Relaxed structures from a DFT study of Co substituting for Al at the (211) twin boundary in θ-CuAl2

They can include metastable forms and reference structures, such as a clean host or a free molecule. Learned potentials proposed many of the starting structures, and made any amorphous part.

A periodic cell (Al95CoCu48, net moment 1.3 μB), relaxed in r2SCAN with the first 24 atoms held:
144
Lattice="6.8402 -4.8015 0 1.689 9.603 0 0 0 28.1067" pbc="T T T"
Cu 1.464 2.077 0.713
Cu 2.308 6.878 0.713
Al 4.456 -0.753 1.02
Al 5.3 4.048 1.02
Al 5.98 -3.622 1.318
Al 6.825 1.18 1.318
Al 1.536 -0.371 1.495
Al 2.381 4.43 1.495
Al 3.8 1.877 1.702
Al 4.644 6.678 1.702
Cu 6.787 -1.255 1.821
Cu 7.631 3.546 1.821
Cu 1.587 2.341 26.371
Cu 2.431 7.142 26.371
Al 5.429 0.671 26.752
Al 6.273 5.473 26.752
Al 0.71 0.084 27.033
Al 1.554 4.885 27.033
Al 2.979 -1.721 27.088
Al 3.823 3.08 27.088
Al 6.177 -1.979 27.387
Al 7.022 2.823 27.387
Cu 3.087 0.707 27.653
Cu 3.932 5.509 27.653
Cu 5.316 0.289 3.059
Cu 6.163 5.09 3.059
Al 1.447 2.045 3.263
Al 2.293 6.846 3.265
Al 5.304 -2.199 3.71
Al 2.992 -0.585 3.68
Al 6.144 2.606 3.708
Al 3.837 4.217 3.682
Al 7.623 -0.096 4.013
Al 8.47 4.705 4.014
Cu 3.789 1.743 4.245
Cu 4.64 6.547 4.245
Cu 2.275 3.195 5.411
Cu 3.124 8.002 5.405
Al 5.277 0.197 5.611
Al 6.128 5.006 5.615
Al 6.773 -2.464 5.942
Al 7.623 2.345 5.935
Al 2.291 0.729 6.075
Al 3.131 5.534 6.059
Al 3.788 -1.925 6.366
Al 4.632 2.884 6.353
Cu 7.612 -0.136 6.562
Cu 8.463 4.667 6.57
Cu 6.108 1.332 7.726
Cu 5.276 -3.478 7.758
Al 2.26 3.108 7.956
Al 3.122 7.921 7.958
Al 3.774 0.469 8.318
Al 4.611 5.269 8.293
Al 6.1 -1.14 8.363
Al 6.945 3.649 8.363
Al 0.775 0.968 8.712
Al 1.617 5.799 8.672
Cu 3.766 -2.017 8.92
Cu 4.61 2.806 8.898
Cu 2.287 -0.568 10.115
Cu 3.089 4.258 10.051
Al 5.206 -3.608 10.308
Al 6.11 1.304 10.268
Al 0.787 3.358 10.549
Al 1.617 8.142 10.554
Al 3.13 1.819 10.759
Al 3.983 6.531 10.784
Al 4.632 -0.845 11.011
Cu 0.749 0.837 11.241
Al 5.29 3.922 11.156
Cu 1.6 5.695 11.205
Cu 6.098 -2.382 12.31
Cu 6.926 2.385 12.358
Co 2.955 3.889 12.62
Al 2.264 -0.757 12.687
Al 7.187 -0.205 13.027
Al 7.834 4.663 12.976
Al 5.569 6.502 13.045
Al 4.601 1.837 13.067
Al 1.56 1.932 13.26
Al 2.413 6.553 13.321
Cu 4.672 -0.672 13.558
Cu 5.49 4.085 13.655
Cu 6.311 -2.05 14.753
Cu 7.149 2.718 14.779
Al 3.285 0.723 15.079
Al 4.171 5.535 15.11
Al 1.984 3.635 15.15
Al 2.658 8.385 15.283
Al 6.259 0.352 15.55
Al 7.086 5.172 15.549
Al 3.971 -1.872 15.748
Cu 0.975 1.262 15.837
Al 4.806 2.891 15.787
Cu 1.821 6.044 15.889
Cu 2.408 -0.308 17.1
Cu 3.255 4.497 17.119
Al 6.294 -2.049 17.305
Al 7.15 2.747 17.333
Al 4.745 0.572 17.716
Al 2.43 2.192 17.709
Al 5.588 5.375 17.725
Al 3.271 6.994 17.757
Al 0.109 0.105 18.044
Al 0.948 4.885 18.065
Cu 3.933 -1.753 18.293
Cu 4.782 3.045 18.304
Cu 5.442 -3.203 19.456
Cu 6.286 1.591 19.467
Al 2.43 -0.214 19.656
Al 3.279 4.587 19.666
Al 0.945 2.443 19.97
Al 1.78 7.245 19.985
Al 5.423 -0.74 20.112
Al 6.268 4.063 20.118
Al 3.925 1.903 20.406
Al 4.767 6.709 20.404
Cu 0.089 0.124 20.611
Cu 0.933 4.917 20.622
Cu 2.428 3.447 21.783
Cu 3.269 8.254 21.782
Al 5.431 -3.131 22.013
Al 6.277 1.669 22.02
Al 3.926 -0.492 22.348
Al 1.589 1.125 22.409
Al 4.772 4.31 22.351
Al 2.436 5.925 22.408
Al 6.918 -0.998 22.755
Al 7.76 3.808 22.752
Cu 3.929 1.978 22.957
Cu 4.772 6.782 22.954
Cu 5.411 0.538 24.167
Cu 6.256 5.341 24.165
Al 2.425 3.501 24.323
Al 3.268 8.306 24.322
Al 6.905 -3.391 24.601
Al 7.75 1.411 24.601
Al 4.532 -1.789 24.817
Al 5.377 3.013 24.815
Al 3.077 0.809 25.084
Al 3.922 5.61 25.084
Cu 6.913 -0.91 25.308
Cu 7.757 3.893 25.309

A periodic cell (Al95CoCu48), relaxed in r2SCAN with the first 24 atoms held:
144
Lattice="6.8402 -4.8015 0 1.689 9.603 0 0 0 28.1067" pbc="T T T"
Cu 1.464 2.077 0.713
Cu 2.308 6.878 0.713
Al 4.456 -0.753 1.02
Al 5.3 4.048 1.02
Al 5.98 -3.622 1.318
Al 6.825 1.18 1.318
Al 1.536 -0.371 1.495
Al 2.381 4.43 1.495
Al 3.8 1.877 1.702
Al 4.644 6.678 1.702
Cu 6.787 -1.255 1.821
Cu 7.631 3.546 1.821
Cu 1.587 2.341 26.371
Cu 2.431 7.142 26.371
Al 5.429 0.671 26.752
Al 6.273 5.473 26.752
Al 0.71 0.084 27.033
Al 1.554 4.885 27.033
Al 2.979 -1.721 27.088
Al 3.823 3.08 27.088
Al 6.177 -1.979 27.387
Al 7.022 2.823 27.387
Cu 3.087 0.707 27.653
Cu 3.932 5.509 27.653
Cu 5.334 0.307 3.056
Cu 6.178 5.111 3.057
Al 1.471 2.074 3.268
Al 2.313 6.878 3.273
Al 5.321 -2.174 3.711
Al 3.015 -0.545 3.672
Al 6.17 2.628 3.708
Al 3.862 4.257 3.673
Al 7.652 -0.074 3.998
Al 8.493 4.733 4.002
Cu 3.822 1.782 4.237
Cu 4.664 6.589 4.242
Cu 2.322 3.246 5.406
Cu 3.171 8.065 5.413
Al 5.332 0.258 5.609
Al 6.18 5.076 5.616
Al 6.821 -2.38 5.925
Al 7.681 2.421 5.919
Al 2.356 0.789 6.081
Al 3.188 5.591 6.062
Al 4.691 2.947 6.325
Al 3.836 -1.858 6.353
Cu 0.844 4.741 6.548
Cu 1.687 9.557 6.564
Cu 5.355 -3.371 7.744
Cu 6.198 1.425 7.703
Al 2.347 3.209 7.956
Al 3.189 8.032 7.972
Al 3.865 0.575 8.307
Al 4.709 5.392 8.279
Al 6.18 -1.042 8.36
Al 7.048 3.751 8.366
Al 0.845 1.087 8.718
Al 1.699 5.886 8.667
Cu 3.838 -1.889 8.9
Cu 4.707 2.913 8.853
Cu 3.223 4.382 10.048
Cu 2.348 -0.425 10.113
Al 5.365 -3.354 10.304
Al 6.217 1.402 10.251
Al 0.885 3.581 10.562
Al 1.715 8.343 10.614
Al 3.265 1.899 10.703
Al 4.088 6.721 10.748
Al 5.628 4.063 10.95
Al 4.669 -0.667 11.026
Cu 1.712 5.882 11.219
Cu 0.863 1.071 11.276
Cu 6.234 -2.073 12.323
Cu 7.046 2.558 12.34
Al 3.399 4.569 12.476
Al 2.308 -0.57 12.704
Al 5.676 6.639 13.021
Al 4.674 1.927 13.085
Al 8.052 4.879 13.188
Al 1.615 2.186 13.297
Al 7.605 0.121 13.353
Cu 4.67 -0.551 13.591
Cu 5.608 4.186 13.596
Co 3.157 3.489 14.485
Cu 6.007 -2.299 14.722
Cu 7.077 2.54 14.744
Al 3.179 0.932 15.115
Al 4.142 5.569 15.134
Al 2.687 8.099 15.069
Al 6.001 0.323 15.536
Al 3.8 -1.796 15.717
Al 6.91 4.953 15.654
Cu 0.685 0.959 15.806
Al 1.25 3.365 15.753
Cu 1.708 5.804 15.786
Al 4.907 2.937 15.895
Cu 2.267 -0.365 17.055
Cu 3.117 4.32 17.096
Al 6.059 -2.236 17.306
Al 7.105 2.545 17.346
Al 3.134 6.883 17.678
Al 4.599 0.494 17.753
Al 5.396 5.283 17.79
Al 2.295 2.017 17.887
Al 7.636 -0.079 18.097
Al 8.503 4.727 18.074
Cu 3.784 -1.835 18.288
Cu 4.675 2.953 18.369
Cu 5.319 -3.313 19.455
Cu 6.196 1.478 19.472
Al 2.327 -0.293 19.655
Al 3.175 4.493 19.665
Al 0.809 2.345 20.047
Al 1.709 7.143 19.978
Al 5.318 -0.842 20.112
Al 6.184 3.95 20.137
Al 4.667 6.625 20.412
Al 3.845 1.804 20.45
Cu 6.824 -4.785 20.624
Cu 0.85 4.822 20.629
Cu 2.359 3.378 21.804
Cu 3.2 8.177 21.782
Al 5.359 -3.202 22.007
Al 6.217 1.593 22.024
Al 3.866 -0.544 22.362
Al 1.529 1.046 22.409
Al 4.708 4.253 22.371
Al 2.375 5.855 22.416
Al 6.853 -1.07 22.769
Al 7.695 3.735 22.765
Cu 3.876 1.924 22.975
Cu 4.721 6.729 22.96
Cu 5.379 0.496 24.17
Cu 6.221 5.303 24.168
Al 2.396 3.48 24.322
Al 3.24 8.279 24.313
Al 6.879 -3.412 24.61
Al 7.721 1.39 24.616
Al 4.506 -1.827 24.813
Al 5.351 2.977 24.817
Al 3.052 0.772 25.099
Al 3.898 5.582 25.097
Cu 6.893 -0.929 25.314
Cu 7.739 3.877 25.311

A slab (Al95CoCu48, net moment 0.9 μB), relaxed in r2SCAN with the first 24 atoms held:
144
Lattice="6.8402 -4.8015 0 1.689 9.603 0 0 0 39.64" pbc="T T F"
Cu 1.571 2.317 17.955
Cu 2.416 7.118 17.955
Al 5.417 0.649 18.338
Al 6.262 5.45 18.338
Al 0.703 0.057 18.611
Al 1.547 4.858 18.611
Al 2.96 -1.743 18.666
Al 3.805 3.059 18.666
Al 6.166 -2.003 18.966
Al 7.01 2.799 18.966
Cu 3.075 0.682 19.226
Cu 3.92 5.484 19.226
Cu 1.445 2.041 20.403
Cu 2.289 6.843 20.403
Al 4.431 -0.789 20.708
Al 5.276 4.013 20.708
Al 5.963 -3.666 20.989
Al 6.808 1.135 20.989
Al 1.511 -0.405 21.178
Al 2.356 4.396 21.178
Al 3.778 1.839 21.382
Al 4.623 6.64 21.382
Cu 6.763 -1.296 21.505
Cu 7.607 3.505 21.505
Cu 6.272 -1.973 6.477
Cu 7.116 2.828 6.478
Al 3.358 1.128 6.883
Al 4.205 5.93 6.885
Al 6.203 0.477 6.98
Al 7.048 5.278 6.983
Al 1.707 3.535 7.052
Al 2.551 8.337 7.053
Al 4.052 -1.523 7.245
Al 4.895 3.277 7.245
Cu 0.911 1.22 7.472
Cu 1.756 6.022 7.472
Cu 2.39 -0.257 8.72
Cu 3.234 4.544 8.72
Al 6.266 -2.081 8.968
Al 7.111 2.72 8.968
Al 4.765 0.569 9.299
Al 5.609 5.371 9.301
Al 2.396 2.203 9.423
Al 3.241 7.005 9.424
Al 0.068 0.075 9.654
Al 0.913 4.877 9.653
Cu 3.916 -1.746 9.847
Cu 4.76 3.056 9.847
Cu 5.395 -3.217 11.072
Cu 6.24 1.584 11.071
Al 2.408 -0.237 11.268
Al 3.253 4.565 11.268
Al 0.892 2.427 11.589
Al 1.736 7.228 11.589
Al 5.386 -0.745 11.685
Al 6.231 4.056 11.685
Al 3.902 1.905 11.992
Al 4.747 6.707 11.992
Cu 0.053 0.096 12.216
Cu 0.897 4.898 12.217
Cu 2.396 3.427 13.382
Cu 3.241 8.229 13.381
Al 5.398 -3.16 13.615
Al 6.242 1.642 13.615
Al 3.895 -0.513 13.93
Al 4.739 4.288 13.931
Al 1.565 1.103 13.999
Al 2.409 5.906 13.999
Al 6.888 -1.026 14.344
Al 7.733 3.776 14.345
Cu 3.902 1.957 14.552
Cu 4.747 6.759 14.552
Cu 5.387 0.51 15.749
Cu 6.231 5.311 15.748
Al 2.401 3.474 15.912
Al 3.245 8.277 15.912
Al 6.879 -3.412 16.192
Al 7.724 1.39 16.192
Al 4.512 -1.814 16.405
Al 5.358 2.987 16.405
Al 3.059 0.782 16.673
Al 3.903 5.583 16.672
Cu 6.893 -0.93 16.895
Cu 7.738 3.872 16.895
Cu 5.305 0.254 22.737
Cu 6.149 5.057 22.738
Al 1.435 2.01 22.949
Al 2.278 6.813 22.947
Al 5.287 -2.232 23.382
Al 2.981 -0.617 23.357
Al 6.129 2.572 23.378
Al 3.825 4.184 23.361
Al 7.616 -0.133 23.692
Al 8.457 4.67 23.69
Cu 3.783 1.712 23.922
Cu 4.624 6.511 23.926
Cu 2.278 3.167 25.096
Cu 3.113 7.97 25.084
Al 5.287 0.179 25.291
Al 6.123 4.971 25.285
Al 6.776 -2.477 25.61
Al 7.619 2.319 25.607
Al 2.287 0.702 25.738
Al 3.128 5.505 25.751
Al 3.783 -1.943 26.02
Al 4.636 2.843 26.035
Cu 7.626 -0.149 26.237
Cu 8.465 4.647 26.245
Cu 5.27 -3.489 27.402
Cu 6.139 1.321 27.423
Al 3.118 7.921 27.648
Al 2.299 3.141 27.66
Al 3.788 0.46 27.928
Al 6.086 -1.146 27.999
Al 6.958 3.642 28.031
Al 4.617 5.257 27.99
Al 0.79 0.993 28.35
Al 1.64 5.771 28.391
Cu 3.764 -2.002 28.554
Cu 4.644 2.8 28.587
Cu 2.282 -0.533 29.804
Cu 3.16 4.268 29.89
Al 5.319 -3.471 29.971
Al 6.171 1.307 30.035
Al 3.126 1.771 30.229
Al 0.734 3.476 30.155
Al 1.597 8.277 30.206
Al 4.037 6.59 30.332
Al 4.626 -0.864 30.643
Al 5.567 3.975 30.678
Cu 0.759 1.022 30.878
Cu 1.677 5.838 30.961
Co 2.052 2.843 32.062
Cu 6.201 -2.258 32.161
Cu 6.965 2.438 32.236
Al 2.476 0.192 32.452
Al 3.372 4.733 32.574
Al 7.88 4.833 32.606
Al 5.543 6.645 32.639
Al 7.268 -0.127 32.743
Al 4.423 2.062 32.715
Al 2.719 7.432 32.672
Cu 4.785 -0.434 33.04
Cu 5.627 4.22 33.197

A slab (Al95CoCu48), relaxed in r2SCAN with the first 24 atoms held:
144
Lattice="6.8402 -4.8015 0 1.689 9.603 0 0 0 39.64" pbc="T T F"
Cu 1.571 2.317 17.955
Cu 2.416 7.118 17.955
Al 5.417 0.649 18.338
Al 6.262 5.45 18.338
Al 0.703 0.057 18.611
Al 1.547 4.858 18.611
Al 2.96 -1.743 18.666
Al 3.805 3.059 18.666
Al 6.166 -2.003 18.966
Al 7.01 2.799 18.966
Cu 3.075 0.682 19.226
Cu 3.92 5.484 19.226
Cu 1.445 2.041 20.403
Cu 2.289 6.843 20.403
Al 4.431 -0.789 20.708
Al 5.276 4.013 20.708
Al 5.963 -3.666 20.989
Al 6.808 1.135 20.989
Al 1.511 -0.405 21.178
Al 2.356 4.396 21.178
Al 3.778 1.839 21.382
Al 4.623 6.64 21.382
Cu 6.763 -1.296 21.505
Cu 7.607 3.505 21.505
Cu 6.272 -1.974 6.479
Cu 7.117 2.828 6.479
Al 3.359 1.127 6.885
Al 4.204 5.929 6.885
Al 6.204 0.476 6.982
Al 7.048 5.277 6.984
Al 1.707 3.534 7.054
Al 2.552 8.336 7.054
Al 4.051 -1.524 7.245
Al 4.896 3.277 7.245
Cu 0.912 1.219 7.473
Cu 1.756 6.021 7.472
Cu 2.39 -0.258 8.722
Cu 3.234 4.544 8.72
Al 6.266 -2.082 8.969
Al 7.11 2.72 8.969
Al 4.765 0.568 9.301
Al 5.609 5.37 9.301
Al 2.396 2.203 9.425
Al 3.24 7.004 9.425
Al 0.068 0.074 9.655
Al 0.913 4.877 9.654
Cu 3.916 -1.747 9.847
Cu 4.76 3.055 9.847
Cu 5.395 -3.218 11.072
Cu 6.24 1.583 11.071
Al 2.408 -0.237 11.27
Al 3.252 4.564 11.268
Al 0.892 2.425 11.59
Al 1.736 7.227 11.59
Al 5.387 -0.747 11.685
Al 6.231 4.055 11.686
Al 3.903 1.905 11.992
Al 4.746 6.705 11.992
Cu 0.052 0.095 12.217
Cu 0.897 4.896 12.218
Cu 2.396 3.427 13.383
Cu 3.24 8.228 13.382
Al 5.397 -3.161 13.616
Al 6.242 1.64 13.615
Al 3.894 -0.515 13.931
Al 4.739 4.286 13.932
Al 1.564 1.103 13.999
Al 2.409 5.905 14
Al 6.887 -1.027 14.345
Al 7.731 3.774 14.344
Cu 3.902 1.956 14.551
Cu 4.747 6.757 14.551
Cu 5.386 0.509 15.748
Cu 6.23 5.311 15.749
Al 2.401 3.473 15.912
Al 3.245 8.275 15.912
Al 6.878 -3.412 16.192
Al 7.723 1.389 16.193
Al 4.513 -1.815 16.405
Al 5.358 2.986 16.405
Al 3.059 0.78 16.674
Al 3.902 5.583 16.673
Cu 6.893 -0.93 16.895
Cu 7.739 3.871 16.894
Cu 5.306 0.257 22.737
Cu 6.149 5.058 22.736
Al 1.436 2.011 22.948
Al 2.282 6.815 22.947
Al 5.286 -2.23 23.381
Al 2.982 -0.613 23.355
Al 6.132 2.573 23.383
Al 3.825 4.191 23.364
Al 7.613 -0.128 23.692
Al 8.459 4.67 23.693
Cu 3.785 1.714 23.926
Cu 4.629 6.52 23.924
Cu 2.274 3.172 25.09
Cu 3.118 7.973 25.091
Al 5.278 0.175 25.293
Al 6.131 4.985 25.288
Al 6.776 -2.482 25.597
Al 7.621 2.329 25.619
Al 2.281 0.705 25.728
Al 3.129 5.508 25.736
Al 3.775 -1.953 26.044
Al 4.637 2.86 26.029
Cu 7.618 -0.144 26.239
Cu 8.469 4.654 26.244
Cu 5.282 -3.489 27.414
Cu 6.128 1.329 27.425
Al 2.285 3.139 27.651
Al 3.12 7.941 27.669
Al 3.771 0.455 27.933
Al 6.053 -1.151 27.956
Al 4.608 5.267 27.956
Al 6.959 3.663 28.061
Al 0.798 0.989 28.385
Al 1.635 5.805 28.372
Cu 3.769 -2.028 28.601
Cu 4.633 2.824 28.57
Cu 2.28 -0.529 29.827
Cu 3.094 4.241 29.827
Al 5.392 -3.472 29.995
Al 6.15 1.375 30.011
Al 0.668 3.475 30.102
Al 1.603 8.292 30.244
Al 3.203 1.733 30.26
Al 3.964 6.592 30.337
Al 4.657 -0.853 30.661
Al 5.442 4.037 30.754
Cu 1.602 5.752 30.928
Cu 0.876 1.121 30.989
Cu 6.214 -2.278 32.237
Cu 7.032 2.534 32.161
Co 3.743 5.148 32.178
Al 2.24 3.241 32.29
Al 2.393 -0.18 32.425
Al 6.861 0.095 32.598
Al 4.642 1.815 32.63
Al 7.969 4.782 32.696
Al 5.523 6.58 32.776
Al 2.612 7.086 32.824
Cu 4.617 -0.654 33.136
Cu 5.604 4.128 33.243

A slab (Al95CoCu48, net moment 0.5 μB), relaxed in r2SCAN with the first 24 atoms held:
144
Lattice="6.8402 -4.8015 0 1.689 9.603 0 0 0 39.64" pbc="T T F"
Cu 1.571 2.317 17.955
Cu 2.416 7.118 17.955
Al 5.417 0.649 18.338
Al 6.262 5.45 18.338
Al 0.703 0.057 18.611
Al 1.547 4.858 18.611
Al 2.96 -1.743 18.666
Al 3.805 3.059 18.666
Al 6.166 -2.003 18.966
Al 7.01 2.799 18.966
Cu 3.075 0.682 19.226
Cu 3.92 5.484 19.226
Cu 1.445 2.041 20.403
Cu 2.289 6.843 20.403
Al 4.431 -0.789 20.708
Al 5.276 4.013 20.708
Al 5.963 -3.666 20.989
Al 6.808 1.135 20.989
Al 1.511 -0.405 21.178
Al 2.356 4.396 21.178
Al 3.778 1.839 21.382
Al 4.623 6.64 21.382
Cu 6.763 -1.296 21.505
Cu 7.607 3.505 21.505
Cu 6.273 -1.974 6.48
Cu 7.117 2.827 6.479
Al 3.36 1.128 6.885
Al 4.205 5.929 6.886
Al 6.204 0.476 6.982
Al 7.049 5.277 6.985
Al 1.709 3.534 7.053
Al 2.552 8.335 7.054
Al 4.053 -1.524 7.246
Al 4.896 3.277 7.246
Cu 0.913 1.219 7.474
Cu 1.757 6.021 7.473
Cu 2.391 -0.258 8.72
Cu 3.235 4.544 8.721
Al 6.267 -2.082 8.97
Al 7.111 2.72 8.969
Al 4.766 0.568 9.301
Al 5.609 5.37 9.302
Al 2.397 2.203 9.424
Al 3.242 7.004 9.424
Al 0.069 0.074 9.655
Al 0.914 4.876 9.655
Cu 3.917 -1.746 9.848
Cu 4.761 3.055 9.848
Cu 5.396 -3.218 11.072
Cu 6.241 1.583 11.072
Al 2.409 -0.237 11.269
Al 3.254 4.564 11.27
Al 0.893 2.426 11.59
Al 1.737 7.228 11.589
Al 5.387 -0.746 11.687
Al 6.232 4.055 11.686
Al 3.903 1.904 11.993
Al 4.748 6.706 11.993
Cu 0.054 0.095 12.217
Cu 0.898 4.897 12.217
Cu 2.396 3.426 13.383
Cu 3.241 8.228 13.382
Al 5.398 -3.161 13.615
Al 6.243 1.641 13.616
Al 3.895 -0.514 13.932
Al 4.74 4.287 13.931
Al 1.565 1.103 14
Al 2.41 5.905 13.999
Al 6.888 -1.027 14.345
Al 7.733 3.775 14.345
Cu 3.903 1.957 14.553
Cu 4.747 6.758 14.553
Cu 5.387 0.51 15.749
Cu 6.232 5.311 15.747
Al 2.401 3.474 15.912
Al 3.246 8.276 15.913
Al 6.879 -3.413 16.193
Al 7.724 1.389 16.193
Al 4.513 -1.815 16.406
Al 5.358 2.987 16.407
Al 3.059 0.782 16.673
Al 3.904 5.583 16.673
Cu 6.893 -0.93 16.895
Cu 7.739 3.871 16.896
Cu 5.304 0.256 22.739
Cu 6.148 5.058 22.736
Al 1.439 2.011 22.948
Al 2.282 6.815 22.948
Al 5.288 -2.23 23.38
Al 2.978 -0.608 23.366
Al 6.124 2.573 23.375
Al 3.823 4.184 23.359
Al 7.616 -0.134 23.687
Al 8.459 4.667 23.686
Cu 3.781 1.713 23.931
Cu 4.625 6.513 23.925
Cu 2.274 3.166 25.095
Cu 3.125 7.977 25.092
Al 5.279 0.185 25.296
Al 6.123 4.97 25.284
Al 6.792 -2.485 25.594
Al 7.625 2.327 25.599
Al 3.131 5.505 25.745
Al 2.326 0.706 25.807
Al 3.789 -1.935 26.02
Al 4.619 2.856 26.054
Cu 7.629 -0.132 26.225
Cu 8.469 4.652 26.231
Cu 5.275 -3.489 27.395
Cu 6.125 1.343 27.405
Al 2.302 3.152 27.674
Al 3.126 7.936 27.651
Al 6.015 -1.128 27.887
Al 6.937 3.659 28.01
Al 4.605 5.255 27.982
Al 3.757 0.569 28.135
Al 0.802 0.994 28.34
Al 1.638 5.786 28.378
Cu 3.761 -2.017 28.551
Cu 4.63 2.853 28.606
Cu 2.278 -0.546 29.808
Al 5.336 -3.488 29.96
Al 6.14 1.366 29.999
Al 0.657 3.543 30.034
Cu 3.098 4.171 29.962
Al 1.608 8.299 30.159
Al 4.011 6.577 30.306
Al 4.681 -0.825 30.598
Co 3.691 1.455 30.558
Al 5.453 3.941 30.733
Cu 0.876 1.076 30.845
Cu 1.651 5.859 30.915
Cu 6.297 -2.216 32.081
Al 2.146 2.765 32.11
Cu 7.122 2.583 32.217
Al 2.647 0.031 32.332
Al 7.891 4.92 32.551
Al 3.431 4.971 32.622
Al 5.597 6.684 32.599
Al 2.748 7.529 32.633
Al 7.12 0.041 32.668
Al 4.798 1.838 32.669
Cu 4.813 -0.615 33.154
Cu 5.632 4.219 33.196

A slab (Al95CoCu48, net moment 1.9 μB), relaxed in r2SCAN with the first 24 atoms held:
144
Lattice="6.8402 -4.8015 0 1.689 9.603 0 0 0 39.64" pbc="T T F"
Cu 1.571 2.317 17.955
Cu 2.416 7.118 17.955
Al 5.417 0.649 18.338
Al 6.262 5.45 18.338
Al 0.703 0.057 18.611
Al 1.547 4.858 18.611
Al 2.96 -1.743 18.666
Al 3.805 3.059 18.666
Al 6.166 -2.003 18.966
Al 7.01 2.799 18.966
Cu 3.075 0.682 19.226
Cu 3.92 5.484 19.226
Cu 1.445 2.041 20.403
Cu 2.289 6.843 20.403
Al 4.431 -0.789 20.708
Al 5.276 4.013 20.708
Al 5.963 -3.666 20.989
Al 6.808 1.135 20.989
Al 1.511 -0.405 21.178
Al 2.356 4.396 21.178
Al 3.778 1.839 21.382
Al 4.623 6.64 21.382
Cu 6.763 -1.296 21.505
Cu 7.607 3.505 21.505
Co 0.554 0.621 5.511
Cu 6.294 -2.059 6.417
Al 2.993 0.878 6.526
Cu 7.167 2.84 6.455
Al 6.954 5.272 6.822
Al 4.245 5.756 6.83
Al 2.815 8.22 6.783
Al 6.274 0.392 6.987
Al 1.735 3.471 7.026
Al 4.061 -1.571 7.242
Al 4.789 2.918 7.221
Cu 1.807 5.992 7.451
Cu 0.827 1.24 7.754
Cu 2.386 -0.302 8.729
Cu 3.276 4.486 8.701
Al 7.119 2.675 8.925
Al 6.229 -2.037 9.004
Al 4.76 0.551 9.236
Al 5.656 5.338 9.257
Al 2.443 2.17 9.413
Al 3.246 6.982 9.351
Al 0.95 4.869 9.649
Al 0.04 0.014 9.727
Cu 4.783 3.009 9.836
Cu 3.903 -1.77 9.87
Cu 5.386 -3.23 11.091
Cu 6.254 1.56 11.069
Al 2.413 -0.248 11.277
Al 3.267 4.531 11.254
Al 0.904 2.413 11.581
Al 1.752 7.217 11.563
Al 5.394 -0.751 11.674
Al 6.247 4.029 11.67
Al 3.915 1.881 11.993
Al 4.737 6.677 11.993
Cu 0.055 0.094 12.245
Cu 0.912 4.893 12.218
Cu 2.402 3.417 13.377
Cu 3.243 8.213 13.382
Al 5.399 -3.158 13.626
Al 6.249 1.635 13.612
Al 3.898 -0.521 13.927
Al 4.749 4.28 13.922
Al 1.571 1.096 14.01
Al 2.412 5.896 14.004
Al 6.89 -1.028 14.341
Al 7.734 3.772 14.349
Cu 3.907 1.954 14.549
Cu 4.747 6.748 14.551
Cu 5.388 0.508 15.749
Cu 6.23 5.307 15.753
Al 2.4 3.469 15.909
Al 3.248 8.269 15.913
Al 6.878 -3.411 16.195
Al 7.723 1.387 16.194
Al 4.515 -1.818 16.403
Al 5.356 2.983 16.407
Al 3.057 0.779 16.668
Al 3.902 5.58 16.673
Cu 6.894 -0.931 16.895
Cu 7.739 3.869 16.893
Cu 5.306 0.254 22.735
Cu 6.15 5.055 22.742
Al 1.436 2.007 22.946
Al 2.281 6.816 22.947
Al 5.289 -2.232 23.384
Al 2.982 -0.622 23.356
Al 6.134 2.568 23.384
Al 3.825 4.185 23.35
Al 7.615 -0.133 23.685
Al 8.462 4.669 23.694
Cu 3.784 1.706 23.922
Cu 4.629 6.51 23.927
Cu 2.277 3.171 25.07
Cu 3.121 7.968 25.091
Al 5.279 0.158 25.282
Al 6.135 4.979 25.298
Al 6.775 -2.488 25.612
Al 7.627 2.318 25.606
Al 2.284 0.704 25.738
Al 3.131 5.503 25.742
Al 3.787 -1.96 26.037
Al 4.638 2.844 26.015
Cu 7.623 -0.168 26.235
Cu 8.473 4.646 26.247
Cu 5.295 -3.496 27.436
Cu 6.134 1.303 27.395
Al 2.296 3.112 27.627
Al 3.127 7.923 27.657
Al 6.119 -1.167 28.04
Al 3.788 0.449 27.953
Al 6.978 3.626 28.042
Al 4.649 5.256 27.953
Al 1.647 5.77 28.342
Al 0.801 0.976 28.384
Cu 4.633 2.783 28.539
Cu 3.786 -2.014 28.575
Cu 2.288 -0.541 29.793
Cu 3.163 4.26 29.767
Al 6.145 1.258 29.949
Al 5.327 -3.512 30.029
Al 0.793 3.407 30.201
Al 3.181 1.77 30.308
Al 4.016 6.569 30.338
Al 1.59 8.28 30.307
Al 5.52 3.917 30.623
Al 4.65 -0.871 30.668
Cu 1.63 5.75 30.865
Cu 0.813 0.963 30.954
Cu 6.154 -2.343 32.139
Cu 6.979 2.408 32.101
Al 2.457 -0.302 32.405
Al 3.338 4.547 32.37
Al 6.989 -0.048 32.589
Al 4.653 1.691 32.614
Al 1.807 2.373 32.714
Al 5.406 6.577 32.704
Al 2.549 7.175 32.727
Cu 5.615 4.123 33.055
Cu 4.701 -0.737 33.165
